Relaxed structures from a DFT study of an adlayer of OH on Al/Ni-terminated NiAl(110)

They can include metastable forms and reference structures, such as a clean host or a free molecule. Learned potentials proposed many of the starting structures, and made any amorphous part.

A slab (Al32H8Ni32O8), relaxed in rev-vdW-DF2 with the first 32 atoms held:
80
Lattice="9.9787 0 0 -3.3262 9.408 0 0 0 22.5" pbc="T T F"
Ni 0 0 6
Al 2.495 0 6
Ni 4.989 0 6
Al 7.484 0 6
Al -0.832 2.352 6
Ni 1.663 2.352 6
Al 4.158 2.352 6
Ni 6.652 2.352 6
Ni -1.663 4.704 6
Al 0.832 4.704 6
Ni 3.326 4.704 6
Al 5.821 4.704 6
Al -2.495 7.056 6
Ni 0 7.056 6
Al 2.495 7.056 6
Ni 4.989 7.056 6
Al 0.832 1.176 8.037
Ni 3.326 1.176 8.037
Al 5.821 1.176 8.037
Ni 8.316 1.176 8.037
Ni 0 3.528 8.037
Al 2.495 3.528 8.037
Ni 4.989 3.528 8.037
Al 7.484 3.528 8.037
Al -0.832 5.88 8.037
Ni 1.663 5.88 8.037
Al 4.158 5.88 8.037
Ni 6.653 5.88 8.037
Ni -1.663 8.232 8.037
Al 0.832 8.232 8.037
Ni 3.326 8.232 8.037
Al 5.821 8.232 8.037
Al 7.49 0.002 9.986
Al 4.155 2.329 9.999
Al -0.825 2.368 9.982
Al 0.834 4.695 9.984
Al 2.489 7.035 9.982
Al -2.474 7.072 9.998
Al -0.822 9.397 10.006
Ni 0.013 0.017 10.124
Ni 1.64 2.317 10.064
Ni 3.361 4.712 10.114
Al 5.834 4.702 10.054
Ni 0.027 7.035 10.128
Ni 1.674 9.392 10.11
Ni 6.676 2.373 10.166
Ni 8.316 4.672 10.181
Ni 5.009 7.05 10.192
Ni 8.486 1.11 11.795
Ni 3.389 8.145 11.787
Ni 3.33 1.109 11.921
Ni 0.166 3.435 11.852
Ni 4.919 3.389 11.919
Ni 1.748 5.766 11.859
Ni 6.772 6.014 11.904
Ni -1.627 8.256 11.918
Al 2.559 3.435 12.122
Al 5.834 1.134 12.277
Al 4.137 5.845 12.322
Al -0.804 5.907 12.287
Al 0.839 8.248 12.318
Al 7.547 3.498 12.395
Al 5.879 8.216 12.402
Al 0.933 1.138 12.539
O 6.228 4.395 13.228
O 7.32 1.851 13.354
O -0.98 4.264 13.389
O 0.621 6.659 13.417
O 2.343 8.98 13.413
H 5.652 4.846 13.928
O 4.348 5.842 14.12
O 5.336 8.466 14.118
H 2.956 8.702 14.131
H 7.737 1.509 14.172
O 0.476 1.311 14.289
H -0.642 3.965 14.257
H 0.968 6.461 14.309
H 4.71 6.701 14.44
H 5.964 9.08 14.562
H 1.238 1.343 14.893

A slab (Al32H10Ni32O10), relaxed in rev-vdW-DF2 with the first 32 atoms held:
84
Lattice="9.9787 0 0 -3.3262 9.408 0 0 0 22.5" pbc="T T F"
Ni 0 0 6
Al 2.495 0 6
Ni 4.989 0 6
Al 7.484 0 6
Al -0.832 2.352 6
Ni 1.663 2.352 6
Al 4.158 2.352 6
Ni 6.652 2.352 6
Ni -1.663 4.704 6
Al 0.832 4.704 6
Ni 3.326 4.704 6
Al 5.821 4.704 6
Al -2.495 7.056 6
Ni 0 7.056 6
Al 2.495 7.056 6
Ni 4.989 7.056 6
Al 0.832 1.176 8.037
Ni 3.326 1.176 8.037
Al 5.821 1.176 8.037
Ni 8.316 1.176 8.037
Ni 0 3.528 8.037
Al 2.495 3.528 8.037
Ni 4.989 3.528 8.037
Al 7.484 3.528 8.037
Al -0.832 5.88 8.037
Ni 1.663 5.88 8.037
Al 4.158 5.88 8.037
Ni 6.653 5.88 8.037
Ni -1.663 8.232 8.037
Al 0.832 8.232 8.037
Ni 3.326 8.232 8.037
Al 5.821 8.232 8.037
Al -0.814 2.337 9.957
Al 4.177 2.339 10.011
Al 0.835 4.703 9.968
Al 5.829 4.698 10.015
Al -2.475 7.044 10.011
Al 2.512 7.04 9.958
Al -0.824 9.402 10.014
Al 4.161 9.406 9.968
Ni 1.683 2.338 10.163
Ni 6.695 2.376 10.165
Ni 3.346 4.69 10.156
Ni 8.31 4.652 10.163
Ni 5.009 7.042 10.164
Ni 0.043 7.081 10.165
Ni -3.307 9.393 10.156
Ni 1.657 9.355 10.164
Ni 8.436 1.105 11.789
Ni 0.101 3.441 11.786
Ni 1.784 5.805 11.791
Ni 3.429 8.144 11.786
Ni 3.39 1.206 11.898
Ni 4.971 3.467 11.906
Ni 6.717 5.912 11.898
Ni -1.681 8.173 11.906
Al 5.866 1.147 12.238
Al -0.788 5.851 12.238
Al 0.84 1.163 12.316
Al 4.169 5.866 12.318
Al 2.547 3.484 12.399
Al 5.873 8.19 12.399
Al 7.566 3.48 12.469
Al 0.909 8.187 12.467
O 6.261 4.363 13.338
O -0.392 9.07 13.342
O 7.311 1.822 13.394
O -0.935 4.268 13.404
O 0.659 6.53 13.39
O 2.391 8.97 13.4
H 2.333 0.117 14.003
H 5.668 4.818 14.006
O 0.959 1.123 14.138
O 2.104 3.742 14.145
O 4.287 5.831 14.139
O 5.428 8.457 14.144
H 7.708 1.42 14.192
H -0.405 4.034 14.194
H 1.045 6.147 14.203
H 2.914 8.738 14.195
H 1.336 1.968 14.48
H 4.662 6.676 14.48
H 2.794 4.247 14.621
H 6.123 8.957 14.618

A slab (Al32H10Ni32O10), relaxed in rev-vdW-DF2 with the first 32 atoms held:
84
Lattice="9.9787 0 0 -3.3262 9.408 0 0 0 22.5" pbc="T T F"
Ni 0 0 6
Al 2.495 0 6
Ni 4.989 0 6
Al 7.484 0 6
Al -0.832 2.352 6
Ni 1.663 2.352 6
Al 4.158 2.352 6
Ni 6.652 2.352 6
Ni -1.663 4.704 6
Al 0.832 4.704 6
Ni 3.326 4.704 6
Al 5.821 4.704 6
Al -2.495 7.056 6
Ni 0 7.056 6
Al 2.495 7.056 6
Ni 4.989 7.056 6
Al 0.832 1.176 8.037
Ni 3.326 1.176 8.037
Al 5.821 1.176 8.037
Ni 8.316 1.176 8.037
Ni 0 3.528 8.037
Al 2.495 3.528 8.037
Ni 4.989 3.528 8.037
Al 7.484 3.528 8.037
Al -0.832 5.88 8.037
Ni 1.663 5.88 8.037
Al 4.158 5.88 8.037
Ni 6.653 5.88 8.037
Ni -1.663 8.232 8.037
Al 0.832 8.232 8.037
Ni 3.326 8.232 8.037
Al 5.821 8.232 8.037
Al -0.832 2.356 9.986
Al 4.15 2.368 9.989
Al 0.841 4.71 10.004
Al 5.837 4.702 10.043
Al 2.469 7.056 9.973
Al 7.482 7.057 10.002
Al -0.831 9.407 10.031
Al 4.154 9.396 10.027
Ni 4.981 0 10.114
Ni 1.679 2.35 10.117
Ni -1.651 4.705 10.139
Ni 3.33 4.694 10.098
Ni 0.003 7.062 10.124
Ni 4.99 7.065 10.068
Ni 6.657 2.336 10.151
Ni 6.653 9.39 10.156
Ni 8.458 1.114 11.849
Ni 3.417 8.029 11.846
Ni 3.494 1.113 11.881
Ni 5.077 3.395 11.9
Ni 0.097 3.481 11.865
Ni 1.789 5.804 11.867
Ni 6.671 5.979 11.938
Ni -1.598 8.153 11.904
Al 4.263 5.752 12.163
Al 5.913 1.037 12.271
Al 0.938 1.196 12.256
Al 7.503 3.541 12.288
Al -0.779 5.913 12.271
Al 5.788 8.185 12.781
Al 2.143 3.761 13.234
Al 0.596 8.463 13.207
O 7.254 1.917 13.414
O -1.14 4.384 13.418
O 2.344 1.913 13.464
O 3.941 4.288 13.52
O 0.636 6.6 13.475
O 2.409 8.927 13.483
O -2.649 9.152 13.474
H 3.21 8.652 14.066
H 2.664 1.331 14.214
H 7.648 1.571 14.242
H -0.56 4.162 14.191
H 0.927 6.019 14.237
H -2.035 8.974 14.233
H 4.472 4.183 14.333
O 4.806 8.383 14.361
O -0.212 9.093 14.73
O 1.308 4.338 14.757
H 4.997 7.725 15.052
H 1.627 4.092 15.64
H 0.163 8.894 15.602

A slab (Al32H10Ni32O10), relaxed in rev-vdW-DF2 with the first 32 atoms held:
84
Lattice="9.9787 0 0 -3.3262 9.408 0 0 0 22.5" pbc="T T F"
Ni 0 0 6
Al 2.495 0 6
Ni 4.989 0 6
Al 7.484 0 6
Al -0.832 2.352 6
Ni 1.663 2.352 6
Al 4.158 2.352 6
Ni 6.652 2.352 6
Ni -1.663 4.704 6
Al 0.832 4.704 6
Ni 3.326 4.704 6
Al 5.821 4.704 6
Al -2.495 7.056 6
Ni 0 7.056 6
Al 2.495 7.056 6
Ni 4.989 7.056 6
Al 0.832 1.176 8.037
Ni 3.326 1.176 8.037
Al 5.821 1.176 8.037
Ni 8.316 1.176 8.037
Ni 0 3.528 8.037
Al 2.495 3.528 8.037
Ni 4.989 3.528 8.037
Al 7.484 3.528 8.037
Al -0.832 5.88 8.037
Ni 1.663 5.88 8.037
Al 4.158 5.88 8.037
Ni 6.653 5.88 8.037
Ni -1.663 8.232 8.037
Al 0.832 8.232 8.037
Ni 3.326 8.232 8.037
Al 5.821 8.232 8.037
Al -0.823 9.394 9.949
Al 4.16 2.343 9.967
Al 0.842 4.684 10.019
Al 5.851 4.699 9.953
Al 2.508 7.044 10.019
Al -2.49 7.068 9.983
Al 4.167 9.373 9.969
Ni 1.658 2.313 10.142
Ni 6.665 2.329 10.136
Al -0.818 2.364 10.051
Ni 1.681 9.381 10.139
Ni 0.042 0.042 10.177
Ni -1.632 4.704 10.174
Ni 3.371 4.723 10.155
Ni 0.021 7.047 10.181
Ni 4.983 7.011 10.176
Ni 3.451 1.042 11.771
Ni 8.262 1.054 11.846
Ni 5.118 3.469 11.767
Ni 6.753 5.797 11.794
Ni -1.557 8.208 11.806
Ni 1.656 5.809 11.894
Ni 3.397 8.294 11.905
Ni 0.05 3.569 11.96
Al 2.562 3.479 12.206
Al 7.52 3.493 12.29
Al 0.858 8.211 12.331
Al 5.877 8.227 12.277
Al 5.854 1.141 12.402
Al -0.791 5.869 12.386
Al 4.271 5.81 12.47
Al 0.704 1.266 12.659
O 2.433 1.857 13.282
O 2.962 6.734 13.292
O 3.981 4.149 13.395
O 5.719 6.64 13.425
O -2.662 8.947 13.445
O 0.041 2.498 13.794
H 2.394 7.126 14.012
O 5.437 1.494 14.137
H -0.895 2.64 14.101
O 7.511 3.394 14.095
O -1.173 6.147 14.136
O 0.933 8.117 14.147
H 2.838 1.71 14.16
H 4.399 3.69 14.154
H 6.28 6.378 14.184
H -2.283 8.588 14.273
H 6.859 2.736 14.433
H 0.266 7.479 14.49
H 5.194 0.677 14.619
H -1.373 5.314 14.608

A slab (Al32H10Ni32O10), relaxed in rev-vdW-DF2 with the first 32 atoms held:
84
Lattice="9.9787 0 0 -3.3262 9.408 0 0 0 22.5" pbc="T T F"
Ni 0 0 6
Al 2.495 0 6
Ni 4.989 0 6
Al 7.484 0 6
Al -0.832 2.352 6
Ni 1.663 2.352 6
Al 4.158 2.352 6
Ni 6.652 2.352 6
Ni -1.663 4.704 6
Al 0.832 4.704 6
Ni 3.326 4.704 6
Al 5.821 4.704 6
Al -2.495 7.056 6
Ni 0 7.056 6
Al 2.495 7.056 6
Ni 4.989 7.056 6
Al 0.832 1.176 8.037
Ni 3.326 1.176 8.037
Al 5.821 1.176 8.037
Ni 8.316 1.176 8.037
Ni 0 3.528 8.037
Al 2.495 3.528 8.037
Ni 4.989 3.528 8.037
Al 7.484 3.528 8.037
Al -0.832 5.88 8.037
Ni 1.663 5.88 8.037
Al 4.158 5.88 8.037
Ni 6.653 5.88 8.037
Ni -1.663 8.232 8.037
Al 0.832 8.232 8.037
Ni 3.326 8.232 8.037
Al 5.821 8.232 8.037
Al -0.822 2.338 9.965
Al 4.189 2.362 10.026
Al 0.845 4.694 9.963
Al 5.849 4.706 9.987
Al -2.484 7.032 9.993
Al 2.503 7.053 9.965
Al -0.832 9.373 10.027
Al 4.165 9.404 9.968
Ni -1.629 4.678 10.117
Ni 4.996 7.056 10.101
Ni 1.691 2.326 10.174
Ni 6.656 2.304 10.176
Ni 3.366 4.708 10.167
Ni 0.043 7.068 10.177
Ni 1.676 9.396 10.238
Ni 6.662 9.369 10.171
Ni 8.456 1.09 11.799
Ni 3.306 1.188 11.842
Ni 0.09 3.459 11.803
Ni 1.785 5.783 11.784
Ni 3.492 8.116 11.783
Ni 5.141 3.666 11.916
Ni 6.69 5.853 11.914
Ni -1.747 8.056 11.933
Al 0.846 1.152 12.318
Al 2.517 3.518 12.295
Al 7.546 3.523 12.284
Al -0.796 5.832 12.279
Al 5.94 1.12 12.404
Al 4.237 5.846 12.449
Al 0.933 8.152 12.418
Al 5.872 8.153 12.481
O 4.659 2.093 13.234
O -0.432 8.974 13.264
O 7.386 1.899 13.397
O -1.027 4.269 13.419
O 0.71 6.517 13.391
O 2.413 8.898 13.403
H 2.374 0.027 13.977
H 4.112 2.434 13.986
O 0.982 1.126 14.135
O 2.59 3.468 14.115
H 7.809 1.554 14.209
O 3.747 6.037 14.187
H 1.192 6.253 14.201
O 5.461 8.495 14.207
H 2.925 8.575 14.174
H -0.674 4.035 14.299
H 1.417 1.942 14.47
H 2.968 4.304 14.478
H 6.157 9.026 14.643
H 4.384 6.59 14.682

A slab (Al32H12Ni32O12), relaxed in rev-vdW-DF2 with the first 32 atoms held:
88
Lattice="9.9787 0 0 -3.3262 9.408 0 0 0 22.5" pbc="T T F"
Ni 0 0 6
Al 2.495 0 6
Ni 4.989 0 6
Al 7.484 0 6
Al -0.832 2.352 6
Ni 1.663 2.352 6
Al 4.158 2.352 6
Ni 6.652 2.352 6
Ni -1.663 4.704 6
Al 0.832 4.704 6
Ni 3.326 4.704 6
Al 5.821 4.704 6
Al -2.495 7.056 6
Ni 0 7.056 6
Al 2.495 7.056 6
Ni 4.989 7.056 6
Al 0.832 1.176 8.037
Ni 3.326 1.176 8.037
Al 5.821 1.176 8.037
Ni 8.316 1.176 8.037
Ni 0 3.528 8.037
Al 2.495 3.528 8.037
Ni 4.989 3.528 8.037
Al 7.484 3.528 8.037
Al -0.832 5.88 8.037
Ni 1.663 5.88 8.037
Al 4.158 5.88 8.037
Ni 6.653 5.88 8.037
Ni -1.663 8.232 8.037
Al 0.832 8.232 8.037
Ni 3.326 8.232 8.037
Al 5.821 8.232 8.037
Al 4.14 2.365 9.98
Al 9.129 2.365 9.98
Al 0.837 4.7 10.029
Al 5.827 4.7 10.029
Al 2.477 7.069 9.98
Al 7.466 7.069 9.98
Al -0.826 9.404 10.029
Al 4.163 9.404 10.029
Ni 0 0.001 10.126
Ni 4.99 0.001 10.125
Ni 1.662 2.352 10.126
Ni 6.652 2.352 10.126
Ni -1.663 4.705 10.126
Ni 3.326 4.705 10.126
Ni -0.001 7.056 10.126
Ni 4.989 7.056 10.126
Ni 3.451 1.143 11.877
Ni 8.441 1.143 11.877
Ni 0.072 3.421 11.877
Ni 5.062 3.421 11.877
Ni 1.788 5.847 11.877
Ni 6.777 5.848 11.877
Ni -1.591 8.126 11.877
Ni 3.398 8.125 11.877
Al 0.912 1.12 12.244
Al 5.901 1.12 12.243
Al -0.752 5.824 12.243
Al 4.238 5.824 12.244
Al 2.179 3.752 13.179
Al 7.168 3.751 13.179
Al 0.516 8.455 13.179
Al 5.506 8.456 13.179
O 2.271 1.893 13.478
O 7.259 1.892 13.477
O -1.027 4.285 13.477
O 3.962 4.286 13.478
O 0.607 6.596 13.478
O 5.597 6.596 13.478
O -2.69 8.99 13.478
O 2.299 8.989 13.477
H 2.605 1.325 14.229
H 7.593 1.324 14.229
H -0.381 4.159 14.229
H 4.609 4.16 14.229
H 0.941 6.028 14.229
H 5.931 6.029 14.229
H -2.044 8.864 14.229
H 2.945 8.863 14.229
O 1.351 4.336 14.725
O 6.341 4.336 14.724
O -0.311 9.041 14.725
O 4.677 9.04 14.724
H 1.704 4.086 15.594
H 6.694 4.087 15.594
H 0.042 8.791 15.594
H 5.03 8.79 15.594

A slab (Al32H12Ni32O12), relaxed in rev-vdW-DF2 with the first 32 atoms held:
88
Lattice="9.9787 0 0 -3.3262 9.408 0 0 0 22.5" pbc="T T F"
Ni 0 0 6
Al 2.495 0 6
Ni 4.989 0 6
Al 7.484 0 6
Al -0.832 2.352 6
Ni 1.663 2.352 6
Al 4.158 2.352 6
Ni 6.652 2.352 6
Ni -1.663 4.704 6
Al 0.832 4.704 6
Ni 3.326 4.704 6
Al 5.821 4.704 6
Al -2.495 7.056 6
Ni 0 7.056 6
Al 2.495 7.056 6
Ni 4.989 7.056 6
Al 0.832 1.176 8.037
Ni 3.326 1.176 8.037
Al 5.821 1.176 8.037
Ni 8.316 1.176 8.037
Ni 0 3.528 8.037
Al 2.495 3.528 8.037
Ni 4.989 3.528 8.037
Al 7.484 3.528 8.037
Al -0.832 5.88 8.037
Ni 1.663 5.88 8.037
Al 4.158 5.88 8.037
Ni 6.653 5.88 8.037
Ni -1.663 8.232 8.037
Al 0.832 8.232 8.037
Ni 3.326 8.232 8.037
Al 5.821 8.232 8.037
Al 9.136 2.34 9.993
Al 4.149 2.355 9.998
Al 0.858 4.716 10.008
Al 5.831 4.709 10.007
Al 2.491 7.081 9.993
Al 7.473 7.058 9.989
Al -0.83 9.4 10.017
Al 4.138 9.395 10.013
Ni 4.988 0.002 10.14
Ni 1.681 2.346 10.127
Ni 6.643 2.325 10.137
Ni -1.641 4.697 10.138
Ni 3.341 4.709 10.124
Ni 0.017 7.067 10.129
Ni 4.991 7.06 10.142
Ni 6.646 9.389 10.114
Ni 0.106 3.464 11.84
Ni 8.424 1.042 11.87
Ni 3.448 1.104 11.886
Ni 5.075 3.446 11.858
Ni 6.781 5.83 11.876
Ni 1.813 5.855 11.88
Ni -1.575 8.128 11.874
Ni 3.439 8.131 11.909
Al 0.887 1.11 12.223
Al 7.545 3.471 12.242
Al -0.716 5.866 12.241
Al 4.235 5.779 12.276
Al 5.552 1.414 13.132
Al 2.162 3.753 13.175
Al 0.55 8.434 13.181
Al 5.523 8.43 13.228
O 7.36 1.907 13.408
O -1.114 4.352 13.408
O 2.186 1.882 13.472
O 3.949 4.183 13.52
O 5.633 6.542 13.494
O 0.627 6.585 13.489
O -2.674 8.964 13.476
O 2.356 8.96 13.554
H 2.501 1.347 14.244
H 4.422 3.555 14.173
H -0.533 4.132 14.182
H 0.949 5.966 14.218
H -2.005 8.857 14.213
H 7.755 1.63 14.264
H 5.875 6.107 14.336
H 3.018 8.77 14.288
O 5.056 2.114 14.748
O 1.332 4.358 14.709
O -0.291 9.002 14.743
O 4.71 8.919 14.787
H 4.436 1.562 15.254
H 1.752 4.203 15.57
H -0.082 8.556 15.581
H 5.035 8.62 15.651

A slab (Al32H12Ni32O12), relaxed in rev-vdW-DF2 with the first 32 atoms held:
88
Lattice="9.9787 0 0 -3.3262 9.408 0 0 0 22.5" pbc="T T F"
Ni 0 0 6
Al 2.495 0 6
Ni 4.989 0 6
Al 7.484 0 6
Al -0.832 2.352 6
Ni 1.663 2.352 6
Al 4.158 2.352 6
Ni 6.652 2.352 6
Ni -1.663 4.704 6
Al 0.832 4.704 6
Ni 3.326 4.704 6
Al 5.821 4.704 6
Al -2.495 7.056 6
Ni 0 7.056 6
Al 2.495 7.056 6
Ni 4.989 7.056 6
Al 0.832 1.176 8.037
Ni 3.326 1.176 8.037
Al 5.821 1.176 8.037
Ni 8.316 1.176 8.037
Ni 0 3.528 8.037
Al 2.495 3.528 8.037
Ni 4.989 3.528 8.037
Al 7.484 3.528 8.037
Al -0.832 5.88 8.037
Ni 1.663 5.88 8.037
Al 4.158 5.88 8.037
Ni 6.653 5.88 8.037
Ni -1.663 8.232 8.037
Al 0.832 8.232 8.037
Ni 3.326 8.232 8.037
Al 5.821 8.232 8.037
Al 9.139 2.338 9.988
Al 4.153 2.358 9.996
Al 0.858 4.712 10.008
Al 5.832 4.71 10.004
Al 2.489 7.08 9.994
Al 7.47 7.053 9.988
Al -0.83 9.4 10.021
Al 4.136 9.395 10.014
Ni 4.987 0.001 10.138
Ni 1.684 2.343 10.125
Ni 6.649 2.33 10.133
Ni -1.639 4.692 10.142
Ni 3.343 4.71 10.124
Ni 0.013 7.065 10.127
Ni 4.99 7.06 10.149
Ni 6.647 9.388 10.12
Ni 0.103 3.453 11.84
Ni 3.463 1.114 11.883
Ni 8.416 1.059 11.863
Ni 5.097 3.443 11.861
Ni 1.811 5.849 11.876
Ni 6.776 5.818 11.878
Ni -1.581 8.117 11.871
Ni 3.431 8.132 11.911
Al 0.899 1.115 12.232
Al -0.722 5.856 12.242
Al 7.557 3.448 12.268
Al 4.234 5.779 12.281
Al 5.541 1.426 13.16
Al 2.156 3.737 13.172
Al 0.536 8.424 13.174
Al 5.536 8.436 13.19
O -1.116 4.352 13.421
O 2.227 1.874 13.461
O 7.352 1.875 13.465
O 3.935 4.218 13.501
O 0.645 6.57 13.465
O 5.632 6.558 13.501
O -2.665 8.967 13.462
O 2.334 8.964 13.576
H 2.596 1.334 14.214
H 7.82 1.402 14.203
H 4.418 3.597 14.157
H -0.509 4.125 14.175
H 0.942 5.975 14.218
H -2.006 8.857 14.214
H 5.889 6.141 14.347
H 2.978 8.743 14.306
O 4.926 2.149 14.741
O 1.319 4.328 14.704
O -0.35 8.953 14.7
O 4.761 8.992 14.765
H 5.578 2.222 15.457
H 1.713 4.116 15.566
H 5.18 8.78 15.615
H 0.084 8.921 15.567

A slab (Al32H12Ni32O12), relaxed in rev-vdW-DF2 with the first 32 atoms held:
88
Lattice="9.9787 0 0 -3.3262 9.408 0 0 0 22.5" pbc="T T F"
Ni 0 0 6
Al 2.495 0 6
Ni 4.989 0 6
Al 7.484 0 6
Al -0.832 2.352 6
Ni 1.663 2.352 6
Al 4.158 2.352 6
Ni 6.652 2.352 6
Ni -1.663 4.704 6
Al 0.832 4.704 6
Ni 3.326 4.704 6
Al 5.821 4.704 6
Al -2.495 7.056 6
Ni 0 7.056 6
Al 2.495 7.056 6
Ni 4.989 7.056 6
Al 0.832 1.176 8.037
Ni 3.326 1.176 8.037
Al 5.821 1.176 8.037
Ni 8.316 1.176 8.037
Ni 0 3.528 8.037
Al 2.495 3.528 8.037
Ni 4.989 3.528 8.037
Al 7.484 3.528 8.037
Al -0.832 5.88 8.037
Ni 1.663 5.88 8.037
Al 4.158 5.88 8.037
Ni 6.653 5.88 8.037
Ni -1.663 8.232 8.037
Al 0.832 8.232 8.037
Ni 3.326 8.232 8.037
Al 5.821 8.232 8.037
Al 2.493 0.001 9.997
Al 7.481 0.002 10.001
Al -0.833 2.353 9.997
Al 4.155 2.354 10
Al 0.829 4.706 10.001
Al 5.82 4.705 9.997
Al 2.493 7.056 9.997
Al 7.481 7.058 10
Ni 6.658 2.343 10.136
Ni 1.674 2.35 10.135
Ni -1.653 4.702 10.135
Ni 3.332 4.695 10.135
Ni 0.005 7.047 10.136
Ni 5 7.054 10.135
Ni -3.321 9.399 10.135
Ni 1.674 9.406 10.135
Ni 3.446 1.104 11.868
Ni 8.423 1.087 11.87
Ni 5.097 3.439 11.869
Ni 0.12 3.456 11.868
Ni 1.771 5.792 11.87
Ni 6.772 5.809 11.868
Ni -1.556 8.143 11.869
Ni 3.445 8.16 11.868
Al 0.919 1.114 12.286
Al 7.572 3.467 12.287
Al 4.246 5.818 12.287
Al 0.919 8.171 12.287
Al 5.507 1.397 13.168
Al 2.181 3.75 13.169
Al -1.146 6.101 13.169
Al 5.506 8.454 13.17
O 2.31 1.897 13.484
O 7.297 1.895 13.485
O -1.016 4.249 13.484
O 3.97 4.247 13.486
O 0.643 6.6 13.486
O 5.636 6.601 13.484
O -2.683 8.952 13.486
O 2.311 8.953 13.485
H 7.768 1.416 14.219
H 2.926 1.615 14.214
H 4.442 3.764 14.216
H -0.398 3.968 14.213
H 1.115 6.12 14.218
H 6.253 6.32 14.213
H -2.211 8.471 14.217
H 2.928 8.672 14.214
O 4.72 1.949 14.736
O 1.391 4.3 14.737
O -1.935 6.651 14.736
O 4.717 9.003 14.738
H 5.112 1.659 15.575
H 1.782 4.007 15.576
H -1.544 6.358 15.576
H 5.106 8.708 15.577

A slab (Al32H14Ni32O14), relaxed in rev-vdW-DF2 with the first 32 atoms held:
92
Lattice="9.9787 0 0 -3.3262 9.408 0 0 0 22.5" pbc="T T F"
Ni 0 0 6
Al 2.495 0 6
Ni 4.989 0 6
Al 7.484 0 6
Al -0.832 2.352 6
Ni 1.663 2.352 6
Al 4.158 2.352 6
Ni 6.652 2.352 6
Ni -1.663 4.704 6
Al 0.832 4.704 6
Ni 3.326 4.704 6
Al 5.821 4.704 6
Al -2.495 7.056 6
Ni 0 7.056 6
Al 2.495 7.056 6
Ni 4.989 7.056 6
Al 0.832 1.176 8.037
Ni 3.326 1.176 8.037
Al 5.821 1.176 8.037
Ni 8.316 1.176 8.037
Ni 0 3.528 8.037
Al 2.495 3.528 8.037
Ni 4.989 3.528 8.037
Al 7.484 3.528 8.037
Al -0.832 5.88 8.037
Ni 1.663 5.88 8.037
Al 4.158 5.88 8.037
Ni 6.653 5.88 8.037
Ni -1.663 8.232 8.037
Al 0.832 8.232 8.037
Ni 3.326 8.232 8.037
Al 5.821 8.232 8.037
Al -0.822 2.342 9.978
Al 4.158 2.346 9.99
Al 0.859 4.691 9.989
Al 5.838 4.698 10.014
Al 2.504 7.045 9.978
Al 7.485 7.051 9.99
Al -0.814 9.402 10.014
Al 4.185 9.395 9.989
Ni 6.683 2.342 10.149
Ni -1.636 4.679 10.122
Ni 0.031 7.045 10.149
Ni 1.69 9.384 10.122
Ni 1.684 2.326 10.159
Ni 3.356 4.689 10.16
Ni 5.011 7.03 10.159
Ni -3.296 9.393 10.16
Ni 8.467 1.092 11.846
Ni 0.147 3.413 11.834
Ni 1.815 5.794 11.847
Ni 3.473 8.117 11.833
Ni 3.504 1.072 11.87
Ni 5.136 3.411 11.853
Ni 6.83 5.776 11.87
Ni -1.516 8.115 11.853
Al 5.9 1.014 12.265
Al -0.752 5.718 12.266
Al 0.68 1.395 13.017
Al 4.006 6.099 13.018
Al 2.357 3.749 13.095
Al 5.682 8.454 13.094
Al 7.173 3.577 13.154
Al 0.521 8.281 13.155
O 2.493 1.88 13.448
O -1.05 4.064 13.443
O 4.146 4.258 13.434
O 5.819 6.584 13.447
O 2.277 8.768 13.443
O -2.507 8.962 13.432
O 7.207 1.707 13.476
O 0.553 6.411 13.477
H -0.586 3.453 14.114
H 2.74 8.157 14.114
H 7.579 1.047 14.164
H 4.787 4.087 14.205
H 0.927 5.751 14.164
H -1.87 8.791 14.205
H 2.815 1.422 14.266
H 6.141 6.13 14.267
O 0.115 2.023 14.657
O 6.372 4.184 14.695
O 1.727 4.394 14.693
O 3.442 6.728 14.658
O -0.278 8.889 14.696
O 5.054 9.099 14.693
H -0.46 1.383 15.122
H 2.868 6.087 15.124
H 1.195 3.734 15.181
H 4.522 8.439 15.181
H 6.661 3.844 15.557
H 0.015 8.554 15.559
